Relaxed structures from a DFT study of interstitial Ni in GaN (P63mc)

They can include metastable forms and reference structures, such as a clean host or a free molecule. Learned potentials proposed many of the starting structures, and made any amorphous part.

A periodic cell (Ga150N150Ni, charge +2, net moment 2 μB), relaxed in HSE06:
301
Lattice="15.9242 0 0 -7.9621 13.7908 0 0 0 15.534" pbc="T T T"
Ga -0.015 1.847 0.016
Ga 6.383 1.847 0.016
Ga -4.778 10.097 0.016
Ni 3.184 0 0.885
N 3.184 1.798 1.92
N 9.557 1.84 1.948
N 12.735 1.84 1.948
N -1.596 4.599 1.948
N 1.592 4.59 1.946
N 4.776 4.59 1.946
N 7.964 4.599 1.948
N 11.146 4.597 1.949
N -3.185 7.352 1.948
N -0.002 7.355 1.949
N 3.184 7.353 1.946
N 6.37 7.355 1.949
N 9.553 7.352 1.948
N -1.599 10.117 1.946
N 1.59 10.114 1.946
N 4.778 10.114 1.946
N 7.967 10.117 1.946
N -6.335 12.892 1.92
N -3.221 12.892 1.92
N -0.007 12.874 1.946
N 3.184 12.872 1.949
N 6.375 12.874 1.946
N -0.021 1.85 1.962
N 6.389 1.851 1.962
N -4.778 10.09 1.962
Ga 7.983 0.922 2.598
Ga 11.146 0.92 2.589
Ga 14.309 0.922 2.598
Ga -0.014 3.695 2.598
Ga 3.184 3.699 2.592
Ga 6.382 3.696 2.598
Ga 9.557 3.68 2.589
Ga 12.735 3.68 2.589
Ga -1.594 6.435 2.589
Ga 1.593 6.442 2.59
Ga 4.775 6.442 2.59
Ga 7.962 6.435 2.589
Ga 11.146 6.432 2.589
Ga -3.177 9.174 2.598
Ga 0.005 9.192 2.59
Ga 3.184 9.194 2.584
Ga 6.363 9.192 2.59
Ga 9.545 9.174 2.598
Ga -1.575 11.941 2.592
Ga 1.597 11.948 2.59
Ga 4.771 11.948 2.59
Ga 7.943 11.941 2.592
Ga 1.516 0.963 2.663
Ga 4.851 0.963 2.663
Ga -4.778 11.865 2.663
N 7.961 0.92 4.545
N 11.146 0.92 4.538
N 14.331 0.92 4.545
N -0.001 3.678 4.545
N 3.184 3.667 4.531
N 6.369 3.678 4.545
N 9.553 3.677 4.54
N 12.739 3.677 4.54
N -1.594 6.436 4.538
N 1.592 6.433 4.538
N 4.776 6.433 4.538
N 7.962 6.436 4.538
N 11.146 6.436 4.54
N -3.186 9.194 4.545
N -0.003 9.196 4.538
N 3.184 9.194 4.534
N 6.371 9.196 4.538
N 9.554 9.194 4.545
N -1.602 11.957 4.531
N 1.589 11.953 4.538
N 4.779 11.953 4.538
N 7.97 11.957 4.531
N 1.588 0.922 4.572
N 4.78 0.922 4.572
N -4.778 11.948 4.572
Ga -0.018 1.849 5.202
Ga 3.184 1.845 5.205
Ga 6.386 1.849 5.202
Ga 9.559 1.841 5.181
Ga 12.734 1.841 5.181
Ga -1.598 4.6 5.181
Ga 1.589 4.599 5.181
Ga 4.779 4.599 5.181
Ga 7.966 4.6 5.181
Ga 11.146 4.597 5.178
Ga -3.185 7.35 5.181
Ga 9.553 7.35 5.181
Ga -0.002 7.354 5.175
Ga 3.184 7.357 5.175
Ga 6.37 7.354 5.175
Ga -4.778 10.094 5.202
Ga -1.593 10.11 5.181
Ga 1.593 10.112 5.175
Ga 4.775 10.112 5.175
Ga 7.961 10.11 5.181
Ga -6.376 12.868 5.205
Ga -3.18 12.868 5.205
Ga 0.002 12.872 5.181
Ga 3.184 12.873 5.175
Ga 6.366 12.872 5.181
N -0.001 1.839 7.143
N 3.184 1.838 7.146
N 6.369 1.839 7.143
N 9.554 1.839 7.13
N 12.739 1.839 7.13
N -1.594 4.597 7.13
N 1.593 4.594 7.13
N 4.775 4.594 7.13
N 7.962 4.597 7.13
N 11.146 4.597 7.129
N -3.186 7.355 7.13
N -0.002 7.354 7.125
N 3.184 7.355 7.123
N 6.37 7.354 7.125
N 9.554 7.355 7.13
N -4.778 10.113 7.143
N -1.595 10.116 7.13
N 1.592 10.113 7.123
N 4.776 10.113 7.123
N 7.963 10.116 7.13
N -6.37 12.872 7.146
N -3.186 12.872 7.146
N -0.004 12.871 7.13
N 3.184 12.873 7.125
N 6.372 12.871 7.13
Ga 1.589 0.921 7.781
Ga 4.779 0.921 7.781
Ga 7.966 0.92 7.77
Ga 11.146 0.92 7.765
Ga 14.326 0.92 7.77
Ga -0.004 3.681 7.77
Ga 3.184 3.682 7.774
Ga 6.372 3.681 7.77
Ga 9.555 3.678 7.767
Ga 12.737 3.678 7.767
Ga -1.593 6.436 7.765
Ga 1.592 6.439 7.759
Ga 4.776 6.439 7.759
Ga 7.961 6.436 7.765
Ga 11.146 6.434 7.767
Ga -3.184 9.19 7.77
Ga 0.002 9.193 7.759
Ga 3.184 9.194 7.76
Ga 6.366 9.192 7.759
Ga 9.552 9.19 7.77
Ga -4.778 11.949 7.781
Ga -1.59 11.95 7.774
Ga 7.958 11.95 7.774
Ga 1.594 11.95 7.759
Ga 4.774 11.95 7.759
N 1.593 0.919 9.738
N 4.775 0.919 9.738
N 7.961 0.923 9.722
N 11.146 0.92 9.717
N 14.331 0.923 9.722
N -0.003 3.676 9.722
N 3.184 3.679 9.729
N 6.371 3.676 9.722
N 9.554 3.678 9.719
N 12.738 3.678 9.719
N -1.594 6.435 9.717
N 1.591 6.439 9.71
N 4.777 6.438 9.71
N 7.962 6.435 9.717
N 11.146 6.435 9.719
N -3.189 9.193 9.722
N 0.001 9.192 9.71
N 3.184 9.194 9.712
N 6.366 9.192 9.71
N 9.557 9.193 9.722
N -4.778 11.953 9.738
N -1.592 11.952 9.729
N 1.594 11.951 9.71
N 4.774 11.951 9.71
N 7.96 11.952 9.729
Ga 1.584 4.605 10.341
Ga 4.784 4.605 10.341
Ga -0.002 7.355 10.345
Ga 3.184 7.357 10.345
Ga 6.37 7.355 10.345
Ga -1.59 10.102 10.341
Ga 1.593 10.112 10.345
Ga 4.775 10.112 10.345
Ga 7.958 10.102 10.341
Ga 0.01 12.874 10.341
Ga 3.184 12.872 10.345
Ga 6.358 12.874 10.341
Ga -0.004 1.841 10.358
Ga 3.184 1.843 10.359
Ga 6.372 1.841 10.358
Ga 9.556 1.841 10.353
Ga 12.736 1.841 10.353
Ga -1.597 4.598 10.353
Ga 7.965 4.598 10.353
Ga 11.146 4.597 10.352
Ga -3.186 7.351 10.353
Ga 9.554 7.351 10.353
Ga -4.778 10.109 10.358
Ga -6.374 12.869 10.359
Ga -3.182 12.869 10.358
N 0.005 1.836 12.324
N 3.184 1.849 12.335
N 6.363 1.836 12.324
N 9.553 1.84 12.308
N 12.739 1.84 12.308
N -1.594 4.596 12.308
N 1.579 4.608 12.294
N 4.789 4.608 12.294
N 7.962 4.596 12.308
N 11.146 4.597 12.307
N -3.187 7.355 12.308
N -0.003 7.354 12.299
N 3.184 7.356 12.3
N 6.371 7.354 12.299
N 9.555 7.355 12.308
N -4.778 10.119 12.324
N -1.59 10.097 12.294
N 1.592 10.113 12.3
N 4.776 10.113 12.3
N 7.958 10.097 12.294
N -6.379 12.866 12.335
N -3.177 12.866 12.335
N 0.015 12.877 12.294
N 3.184 12.874 12.299
N 6.353 12.877 12.294
Ga 1.591 0.92 12.934
Ga 4.777 0.92 12.934
Ga 7.968 0.92 12.939
Ga 11.146 0.92 12.937
Ga 14.325 0.92 12.939
Ga -0.004 3.683 12.939
Ga 3.184 3.724 12.883
Ga 6.372 3.683 12.939
Ga 9.556 3.679 12.94
Ga 12.736 3.679 12.94
Ga -1.593 6.436 12.937
Ga 1.589 6.447 12.931
Ga 4.779 6.447 12.931
Ga 7.961 6.436 12.937
Ga 11.146 6.433 12.94
Ga -3.183 9.188 12.939
Ga 0.007 9.186 12.931
Ga 3.184 9.194 12.933
Ga 6.361 9.186 12.931
Ga 9.551 9.188 12.939
Ga -1.553 11.929 12.883
Ga 1.603 11.949 12.931
Ga 4.765 11.949 12.931
Ga 7.921 11.929 12.883
Ga -4.778 11.951 12.934
N 3.184 3.802 14.845
N -1.486 11.89 14.845
N 7.854 11.89 14.845
N 1.623 0.901 14.945
N 4.745 0.901 14.945
N 7.954 0.916 14.898
N 11.146 0.919 14.893
N 14.338 0.916 14.898
N 0.006 3.673 14.898
N 6.362 3.673 14.898
N 9.553 3.677 14.894
N 12.739 3.677 14.894
N -1.593 6.436 14.893
N 7.961 6.436 14.893
N 11.146 6.436 14.894
N 1.587 6.455 14.887
N 4.781 6.455 14.887
N -3.186 9.202 14.898
N 0.013 9.181 14.887
N 3.184 9.194 14.888
N 6.355 9.181 14.887
N 9.554 9.202 14.898
N 1.61 11.946 14.887
N 4.758 11.946 14.887
N -4.778 11.988 14.945
Ga 3.184 2.054 15.411
Ga -6.557 12.764 15.411
Ga -2.999 12.764 15.411
Ga 9.559 1.844 15.53
Ga 12.734 1.844 15.53
Ga -1.6 4.599 15.53
Ga 1.561 4.644 15.53
Ga 4.807 4.644 15.53
Ga 7.968 4.599 15.53
Ga 11.146 4.597 15.531
Ga -3.187 7.348 15.53
Ga 9.555 7.348 15.53
Ga -0.003 7.354 15.53
Ga 3.184 7.363 15.527
Ga 6.371 7.354 15.53
Ga -1.568 10.064 15.53
Ga 1.599 10.109 15.527
Ga 4.769 10.109 15.527
Ga 7.936 10.064 15.53
Ga 0.055 12.874 15.53
Ga 3.184 12.874 15.53
Ga 6.313 12.874 15.53

A periodic cell (Ga150N150Ni, charge +1, net moment 1 μB), relaxed in HSE06:
301
Lattice="15.9242 0 0 -7.9621 13.7908 0 0 0 15.534" pbc="T T T"
Ga 0 1.839 0
Ga 3.183 1.839 0
Ga 6.367 1.833 0.005
Ga 9.554 1.811 0.029
Ga 12.741 1.833 0.005
Ga -1.588 4.597 0.005
Ga 1.592 4.597 0.001
Ga 4.771 4.597 0.005
Ga 7.952 4.588 0.022
Ga 11.156 4.588 0.022
Ga -3.16 7.371 0.034
Ga 0.005 7.357 0.004
Ga 3.179 7.357 0.004
Ga 6.344 7.371 0.033
Ga 9.554 7.374 0.021
Ga -4.774 10.122 0.007
Ga -1.589 10.117 0.003
Ga 1.592 10.112 0.001
Ga 4.772 10.117 0.003
Ga 7.958 10.122 0.007
Ga -6.37 12.875 0
Ga -3.185 12.873 0.001
Ga -0.001 12.865 0.002
Ga 3.185 12.865 0.002
Ga 6.368 12.873 0.001
N -0.001 1.839 1.951
N 3.184 1.839 1.951
N 6.369 1.838 1.954
N 9.554 1.833 1.968
N 12.738 1.838 1.954
N -1.593 4.597 1.955
N 1.592 4.597 1.952
N 4.777 4.597 1.955
N 7.961 4.596 1.964
N 11.147 4.596 1.964
N -3.181 7.358 1.971
N 0 7.355 1.954
N 3.183 7.355 1.954
N 6.364 7.358 1.971
N 9.554 7.358 1.963
N -4.777 10.115 1.956
N -1.592 10.114 1.953
N 1.592 10.112 1.953
N 4.775 10.114 1.953
N 7.96 10.115 1.956
N -6.37 12.873 1.951
N -3.185 12.872 1.952
N -0.001 12.869 1.953
N 3.184 12.869 1.953
N 6.368 12.872 1.952
Ga 1.592 0.92 2.588
Ga 4.774 0.919 2.588
Ga 7.957 0.913 2.594
Ga 11.15 0.913 2.594
Ga 14.333 0.919 2.588
Ga 0.001 3.676 2.588
Ga 3.182 3.676 2.588
Ga 6.364 3.675 2.594
Ga 9.554 3.674 2.597
Ga 12.743 3.675 2.594
Ga -1.586 6.434 2.596
Ga 1.592 6.435 2.591
Ga 4.77 6.434 2.596
Ga 7.959 6.438 2.597
Ga 11.148 6.438 2.597
Ga -3.183 9.201 2.596
Ga 0 9.194 2.591
Ga 3.183 9.194 2.591
Ga 6.366 9.201 2.596
Ga 9.554 9.201 2.595
Ga -4.778 11.956 2.588
Ga -1.593 11.952 2.59
Ga 1.592 11.95 2.59
Ga 4.777 11.952 2.59
Ga 7.961 11.956 2.588
N 1.592 0.92 4.539
N 4.775 0.919 4.539
N 7.959 0.915 4.542
N 11.148 0.915 4.542
N 14.333 0.919 4.539
N 0.001 3.677 4.54
N 3.183 3.677 4.54
N 6.366 3.676 4.544
N 9.554 3.675 4.547
N 12.741 3.676 4.544
N -1.591 6.435 4.545
N 1.592 6.435 4.542
N 4.774 6.435 4.544
N 7.961 6.437 4.548
N 11.147 6.436 4.548
N -3.184 9.196 4.544
N -0.001 9.193 4.542
N 3.184 9.193 4.542
N 6.367 9.196 4.544
N 9.554 9.197 4.546
N -4.778 11.955 4.539
N -1.593 11.951 4.541
N 1.592 11.951 4.542
N 4.777 11.951 4.541
N 7.961 11.955 4.539
Ga 0 1.839 5.175
Ga 3.183 1.839 5.175
Ga 6.367 1.834 5.173
Ga 9.554 1.83 5.171
Ga 12.741 1.834 5.173
Ga -1.588 4.597 5.174
Ga 1.592 4.597 5.176
Ga 4.772 4.597 5.174
Ga 7.959 4.595 5.173
Ga 11.149 4.595 5.173
Ga -3.181 7.358 5.174
Ga 0.002 7.356 5.179
Ga 3.182 7.356 5.179
Ga 6.364 7.358 5.174
Ga 9.554 7.359 5.175
Ga -4.774 10.119 5.172
Ga -1.591 10.114 5.179
Ga 1.592 10.112 5.177
Ga 4.774 10.114 5.178
Ga 7.957 10.119 5.172
Ga -6.37 12.874 5.175
Ga -3.185 12.872 5.175
Ga -0.001 12.867 5.177
Ga 3.184 12.867 5.177
Ga 6.368 12.872 5.175
N -0.001 1.839 7.128
N 3.184 1.839 7.128
N 6.368 1.832 7.125
N 9.554 1.826 7.121
N 12.74 1.832 7.125
N -1.588 4.598 7.126
N 1.592 4.597 7.129
N 4.771 4.598 7.126
N 7.957 4.593 7.129
N 11.15 4.593 7.129
N -3.181 7.358 7.128
N 0 7.355 7.132
N 3.183 7.355 7.131
N 6.364 7.358 7.127
N 9.554 7.362 7.134
N -4.771 10.121 7.123
N -1.592 10.113 7.131
N 1.592 10.112 7.13
N 4.775 10.113 7.131
N 7.954 10.121 7.123
N -6.37 12.873 7.128
N -3.184 12.872 7.127
N -0.001 12.867 7.13
N 3.184 12.867 7.13
N 6.367 12.872 7.127
Ga 6.355 3.668 7.742
Ga 9.554 3.663 7.735
Ga 12.752 3.668 7.742
Ga 7.954 6.437 7.742
Ga 11.153 6.437 7.743
Ga 9.554 9.218 7.733
Ga 1.592 0.921 7.763
Ga 4.774 0.917 7.762
Ga 7.96 0.913 7.76
Ga 11.148 0.913 7.76
Ga 14.334 0.917 7.762
Ga 0.003 3.676 7.763
Ga 3.181 3.676 7.763
Ga -1.59 6.436 7.763
Ga 1.592 6.435 7.764
Ga 4.773 6.436 7.763
Ga -3.184 9.197 7.762
Ga 0 9.194 7.765
Ga 3.183 9.194 7.765
Ga 6.367 9.197 7.762
Ga 1.592 11.949 7.764
Ga -4.777 11.959 7.761
Ga -1.594 11.951 7.763
Ga 4.777 11.951 7.763
Ga 7.96 11.959 7.761
N 1.592 0.922 9.716
N 4.773 0.917 9.716
N 7.958 0.913 9.717
N 11.15 0.913 9.717
N 14.335 0.917 9.715
N 9.554 3.65 9.69
N 0.003 3.677 9.717
N 3.181 3.677 9.717
N 6.341 3.659 9.699
N 12.767 3.658 9.698
N -1.592 6.434 9.72
N 1.592 6.434 9.718
N 4.775 6.435 9.72
N 7.953 6.44 9.706
N 11.153 6.439 9.708
N -3.187 9.195 9.72
N -0.001 9.193 9.719
N 3.184 9.193 9.719
N 6.37 9.196 9.719
N 9.554 9.25 9.688
N 1.592 11.949 9.718
N -4.776 11.962 9.715
N -1.595 11.95 9.717
N 4.778 11.951 9.717
N 7.96 11.962 9.715
Ga 9.553 7.442 10.25
Ga 9.554 1.819 10.345
Ga 7.92 4.556 10.275
Ga 11.188 4.554 10.274
Ga -3.178 7.359 10.35
Ga 6.36 7.359 10.349
Ga 0.001 1.838 10.352
Ga 3.182 1.838 10.352
Ga 6.363 1.823 10.35
Ga 12.745 1.822 10.35
Ga -1.58 4.597 10.352
Ga 1.592 4.597 10.353
Ga 4.764 4.597 10.352
Ga 0.003 7.356 10.352
Ga 3.18 7.356 10.352
Ga -4.767 10.134 10.351
Ga -1.59 10.114 10.352
Ga 1.592 10.111 10.354
Ga 4.773 10.114 10.352
Ga 7.95 10.134 10.351
Ga -6.37 12.877 10.352
Ga -3.184 12.873 10.352
Ga -0.001 12.863 10.351
Ga 3.185 12.863 10.351
Ga 6.367 12.873 10.352
Ni 9.555 5.582 11.79
N -0.001 1.839 12.306
N 3.184 1.839 12.306
N 6.367 1.828 12.305
N 9.554 1.793 12.304
N 12.741 1.827 12.305
N -1.592 4.597 12.307
N 1.592 4.598 12.307
N 4.775 4.597 12.307
N 7.936 4.563 12.312
N 11.173 4.562 12.312
N -3.148 7.376 12.31
N 0.007 7.357 12.306
N 3.176 7.357 12.306
N 6.332 7.376 12.309
N 9.553 7.44 12.297
N -4.77 10.128 12.306
N -1.587 10.117 12.306
N 1.592 10.111 12.307
N 4.77 10.117 12.306
N 7.952 10.128 12.306
N -6.37 12.875 12.306
N -3.183 12.873 12.306
N -0.001 12.861 12.305
N 3.185 12.86 12.305
N 6.366 12.873 12.306
Ga 1.592 0.922 12.943
Ga 4.77 0.915 12.945
Ga 7.949 0.894 12.948
Ga 11.159 0.893 12.948
Ga 14.338 0.915 12.945
Ga 0.005 3.675 12.945
Ga 3.178 3.675 12.944
Ga -1.565 6.434 12.95
Ga 1.592 6.435 12.945
Ga 4.748 6.435 12.95
Ga -3.173 9.219 12.95
Ga 0.003 9.195 12.945
Ga 3.181 9.195 12.945
Ga 6.357 9.219 12.95
Ga 1.592 11.946 12.944
Ga -4.775 11.966 12.945
Ga -1.593 11.951 12.944
Ga 4.777 11.951 12.944
Ga 7.959 11.966 12.945
Ga 9.554 3.547 13.033
Ga 6.34 3.652 12.952
Ga 12.768 3.651 12.952
Ga 9.553 9.253 12.954
Ga 7.837 6.493 13.051
Ga 11.27 6.494 13.051
N 1.592 0.921 14.895
N 4.776 0.92 14.896
N 7.961 0.917 14.899
N 11.147 0.917 14.899
N 14.332 0.92 14.896
N -0.001 3.678 14.896
N 3.184 3.678 14.896
N 6.368 3.676 14.899
N 9.554 3.664 14.939
N 12.74 3.676 14.899
N -1.592 6.436 14.901
N 1.592 6.435 14.897
N 4.775 6.436 14.901
N 7.95 6.443 14.946
N 11.157 6.443 14.947
N -3.185 9.196 14.901
N -0.001 9.193 14.897
N 3.184 9.193 14.897
N 6.368 9.196 14.901
N 9.554 9.202 14.901
N -4.778 11.955 14.897
N -1.594 11.952 14.896
N 1.592 11.951 14.897
N 4.778 11.952 14.896
N 7.961 11.955 14.897

A periodic cell (Ga150N150Ni), relaxed in HSE06:
301
Lattice="15.9242 0 0 -7.9621 13.7908 0 0 0 15.534" pbc="T T T"
Ga 0.001 1.837 0.001
Ga 3.182 1.837 0.001
Ga 6.364 1.835 0.002
Ga 9.552 1.822 0.017
Ga 12.742 1.833 0.003
Ga -1.586 4.596 0.008
Ga 1.593 4.595 0.003
Ga 4.771 4.595 0.002
Ga 7.952 4.592 0.005
Ga 11.154 4.584 0.01
Ga 0.018 7.36 0.009
Ga 3.184 7.357 0.005
Ga 6.352 7.363 0.017
Ga -4.775 10.117 0.005
Ga -1.58 10.126 0.008
Ga 1.597 10.117 0.002
Ga 7.96 10.115 -0.001
Ga -6.371 12.871 0
Ga -3.187 12.872 0.002
Ga 0.001 12.872 0.004
Ga 3.186 12.871 -0.001
Ga 6.369 12.871 0.002
Ga -3.124 7.389 0.071
N 0 1.839 1.954
N 3.184 1.838 1.953
N 6.368 1.837 1.953
N 9.554 1.833 1.962
N 12.74 1.838 1.955
N -1.589 4.599 1.959
N 1.593 4.598 1.955
N 4.774 4.597 1.953
N 7.959 4.595 1.955
N 11.149 4.595 1.959
N -3.164 7.367 1.997
N 0.008 7.359 1.96
N 3.185 7.357 1.956
N 6.364 7.358 1.962
N 9.556 7.356 1.952
N -4.774 10.114 1.957
N -1.586 10.119 1.959
N 1.595 10.115 1.955
N 4.777 10.115 1.951
N 7.962 10.114 1.952
N -6.369 12.872 1.953
N -3.184 12.871 1.954
N 0.001 12.872 1.955
N 3.186 12.871 1.952
N 6.369 12.871 1.954
Ga 1.592 0.919 2.59
Ga 4.775 0.919 2.59
Ga 7.959 0.918 2.592
Ga 11.149 0.917 2.592
Ga 14.333 0.918 2.589
Ga 0.003 3.676 2.591
Ga 3.184 3.676 2.59
Ga 6.366 3.676 2.588
Ga 9.553 3.676 2.588
Ga 12.743 3.676 2.592
Ga -1.575 6.434 2.608
Ga 1.597 6.435 2.594
Ga 4.774 6.434 2.592
Ga 7.961 6.437 2.585
Ga 11.151 6.438 2.587
Ga -3.178 9.21 2.606
Ga 0.005 9.197 2.596
Ga 3.186 9.196 2.591
Ga 6.368 9.198 2.59
Ga 9.555 9.195 2.588
Ga -4.778 11.955 2.59
Ga -1.591 11.957 2.593
Ga 1.594 11.953 2.591
Ga 4.777 11.952 2.589
Ga 7.962 11.953 2.588
N 1.592 0.919 4.542
N 4.775 0.919 4.541
N 7.959 0.918 4.542
N 11.148 0.918 4.541
N 14.333 0.919 4.541
N 0.002 3.676 4.542
N 3.183 3.676 4.541
N 6.365 3.675 4.538
N 9.554 3.676 4.538
N 12.742 3.677 4.542
N 1.593 6.436 4.545
N 4.774 6.434 4.541
N 7.96 6.437 4.536
N 11.149 6.438 4.539
N 0.001 9.195 4.547
N 3.185 9.195 4.543
N 6.367 9.197 4.538
N 9.555 9.197 4.539
N -4.778 11.955 4.541
N -1.592 11.954 4.545
N 1.593 11.953 4.543
N 4.777 11.953 4.541
N 7.962 11.954 4.539
N -1.585 6.435 4.552
N -3.182 9.201 4.55
Ga 0 1.838 5.178
Ga 3.183 1.838 5.178
Ga 6.367 1.838 5.176
Ga 9.554 1.836 5.172
Ga 12.74 1.836 5.175
Ga -1.589 4.596 5.179
Ga 1.593 4.596 5.179
Ga 4.775 4.596 5.176
Ga 7.958 4.595 5.166
Ga 11.147 4.596 5.17
Ga -3.18 7.358 5.172
Ga 0.004 7.357 5.185
Ga 3.185 7.356 5.179
Ga 6.366 7.358 5.169
Ga 9.553 7.357 5.169
Ga -4.777 10.117 5.176
Ga -1.589 10.117 5.185
Ga 1.594 10.115 5.18
Ga 4.777 10.115 5.179
Ga 7.959 10.116 5.172
Ga -6.371 12.872 5.177
Ga -3.186 12.872 5.179
Ga 0 12.872 5.18
Ga 3.185 12.871 5.179
Ga 6.369 12.872 5.177
N -0.001 1.839 7.13
N 3.183 1.838 7.13
N 6.366 1.836 7.127
N 9.553 1.831 7.121
N 12.739 1.835 7.125
N -1.588 4.599 7.127
N 1.591 4.597 7.131
N 4.772 4.597 7.127
N 7.954 4.592 7.112
N 11.147 4.594 7.12
N -3.178 7.36 7.12
N 0.002 7.357 7.135
N 3.182 7.357 7.13
N 6.359 7.36 7.117
N 9.549 7.358 7.118
N -4.774 10.117 7.125
N -1.591 10.115 7.135
N 1.593 10.115 7.132
N 4.775 10.115 7.131
N 7.956 10.117 7.121
N -6.371 12.871 7.129
N -3.186 12.872 7.131
N -0.001 12.87 7.131
N 3.184 12.871 7.131
N 6.368 12.872 7.128
Ga 9.547 3.672 7.744
Ga 7.95 6.433 7.739
Ga 11.15 6.44 7.741
Ga 9.552 9.203 7.745
Ga 1.59 0.919 7.766
Ga 4.775 0.919 7.766
Ga 7.96 0.919 7.764
Ga 11.145 0.92 7.765
Ga 14.331 0.919 7.765
Ga 0 3.677 7.767
Ga 3.183 3.676 7.766
Ga 6.364 3.675 7.759
Ga 12.744 3.674 7.75
Ga -1.592 6.437 7.765
Ga 1.593 6.435 7.767
Ga 4.774 6.435 7.763
Ga -3.185 9.195 7.765
Ga 0.001 9.196 7.769
Ga 3.185 9.195 7.767
Ga 6.368 9.194 7.764
Ga -4.779 11.953 7.767
Ga -1.594 11.954 7.767
Ga 1.592 11.953 7.767
Ga 4.777 11.953 7.766
Ga 7.96 11.953 7.765
N 1.59 0.918 9.718
N 4.772 0.917 9.718
N 7.955 0.915 9.716
N 11.145 0.92 9.719
N 14.332 0.918 9.716
N 0 3.676 9.72
N 3.179 3.675 9.718
N 6.356 3.671 9.709
N 9.54 3.661 9.686
N 12.757 3.668 9.695
N -1.59 6.437 9.721
N 1.591 6.434 9.718
N 4.766 6.433 9.714
N 7.931 6.431 9.677
N 11.157 6.447 9.683
N -3.183 9.197 9.721
N 0.001 9.196 9.722
N 3.183 9.194 9.719
N 6.367 9.194 9.718
N 9.553 9.222 9.688
N -4.778 11.954 9.719
N -1.595 11.953 9.719
N 1.591 11.953 9.72
N 4.776 11.953 9.718
N 7.959 11.956 9.716
Ga 7.951 4.594 10.333
Ga 11.155 4.572 10.303
Ga -3.188 7.355 10.346
Ga 6.36 7.353 10.35
Ga 9.522 7.384 10.294
Ga -0.002 1.837 10.354
Ga 3.181 1.837 10.353
Ga 6.364 1.836 10.352
Ga 9.548 1.836 10.35
Ga 12.74 1.837 10.354
Ga -1.592 4.597 10.352
Ga 1.591 4.596 10.354
Ga 4.771 4.596 10.351
Ga 0.003 7.357 10.352
Ga 3.181 7.355 10.352
Ga -4.779 10.114 10.351
Ga -1.591 10.117 10.353
Ga 1.594 10.116 10.356
Ga 4.776 10.114 10.354
Ga 7.959 10.117 10.355
Ga -6.373 12.871 10.353
Ga -3.187 12.871 10.354
Ga -0.002 12.871 10.353
Ga 3.184 12.872 10.354
Ga 6.368 12.872 10.353
Ni 9.841 5.707 12.078
N 9.32 7.498 12.233
N 0 1.836 12.308
N 3.178 1.835 12.307
N 6.354 1.822 12.307
N 9.53 1.785 12.306
N 12.755 1.81 12.308
N 11.173 4.386 12.262
N -1.583 4.599 12.311
N 1.588 4.596 12.309
N 4.752 4.592 12.307
N 7.902 4.566 12.298
N -3.067 7.415 12.311
N 0.03 7.365 12.306
N 3.168 7.36 12.305
N 6.289 7.366 12.303
N -4.772 10.115 12.309
N -1.574 10.132 12.308
N 1.596 10.118 12.309
N 4.769 10.12 12.307
N 7.941 10.147 12.308
N -6.372 12.873 12.308
N -3.189 12.867 12.309
N -0.003 12.861 12.306
N 3.184 12.867 12.307
N 6.366 12.872 12.306
Ga 1.59 0.917 12.944
Ga 4.765 0.912 12.944
Ga 7.941 0.896 12.946
Ga 11.149 0.911 12.941
Ga 14.338 0.908 12.946
Ga 0.005 3.671 12.945
Ga 3.172 3.67 12.944
Ga 6.332 3.657 12.943
Ga 1.6 6.433 12.946
Ga 4.736 6.43 12.947
Ga 0.01 9.201 12.946
Ga 3.184 9.196 12.943
Ga 6.36 9.204 12.938
Ga 9.533 9.229 12.944
Ga -4.782 11.955 12.944
Ga -1.591 11.96 12.945
Ga 1.593 11.953 12.944
Ga 4.776 11.953 12.942
Ga 7.954 11.965 12.945
Ga 9.521 3.577 12.994
Ga 12.769 3.639 12.95
Ga -1.522 6.434 12.956
Ga 7.835 6.466 12.993
Ga -3.157 9.245 12.956
Ga 11.421 6.537 13.124
N 1.591 0.918 14.898
N 4.773 0.917 14.898
N 7.957 0.917 14.901
N 11.147 0.92 14.898
N 14.334 0.917 14.9
N 0.001 3.676 14.899
N 3.181 3.674 14.899
N 6.361 3.673 14.898
N 9.55 3.665 14.928
N 12.748 3.675 14.905
N -1.574 6.439 14.91
N 1.598 6.433 14.9
N 4.771 6.433 14.902
N 7.945 6.439 14.926
N -3.173 9.205 14.91
N 0.005 9.197 14.901
N 3.186 9.194 14.898
N 6.369 9.194 14.896
N 9.558 9.199 14.9
N -4.778 11.952 14.898
N -1.592 11.958 14.899
N 1.593 11.954 14.898
N 4.778 11.953 14.897
N 7.962 11.954 14.9
N 11.209 6.463 15.002
Ga 9.551 7.362 15.532
Ga 4.777 10.116 15.532
